Relaxed surfaces of ZrTi2O6 (Pbcn)

Miller indices refer to the conventional cell with roughly a = 14.1 Å, b = 5.5 Å, c = 5.0 Å. A slab's termination, or an adsorbate's site, needn't be the most stable one. Unless it was free, the lattice is the bulk crystal's, which may come from another functional.

A (100) slab (24 O, 8 Ti and 4 Zr atoms), relaxed in r2SCAN:
36
Lattice="5.0006 0 0 0 5.3327 0 0 0 28.9186" pbc="T T F"
O 3.265 0.523 7.511
O 0.765 4.809 7.511
Ti 1.799 0.714 8.507
Ti 4.299 4.619 8.507
O 2.16 2.206 9.649
O 4.66 3.127 9.649
O 0.136 0.387 9.743
O 2.636 4.946 9.743
Zr 3.665 1.492 10.893
Zr 1.165 3.84 10.893
O 0.285 2.191 12.031
O 2.785 3.142 12.031
O 2.352 0.427 12.178
O 4.853 4.906 12.178
Ti 0.876 0.963 13.305
Ti 3.377 4.37 13.305
O 4.214 0.673 14.313
O 1.713 4.66 14.313
O 1.713 1.994 14.606
O 4.214 3.339 14.606
Ti 3.377 1.703 15.614
Ti 0.876 3.629 15.614
O 4.853 2.239 16.741
O 2.352 3.093 16.741
O 2.785 0.476 16.888
O 0.285 4.857 16.888
Zr 1.165 1.174 18.026
Zr 3.665 4.158 18.026
O 2.636 2.279 19.175
O 0.136 3.053 19.175
O 4.66 0.461 19.269
O 2.16 4.872 19.269
Ti 4.299 1.953 20.411
Ti 1.799 3.38 20.411
O 0.765 2.143 21.408
O 3.265 3.19 21.408
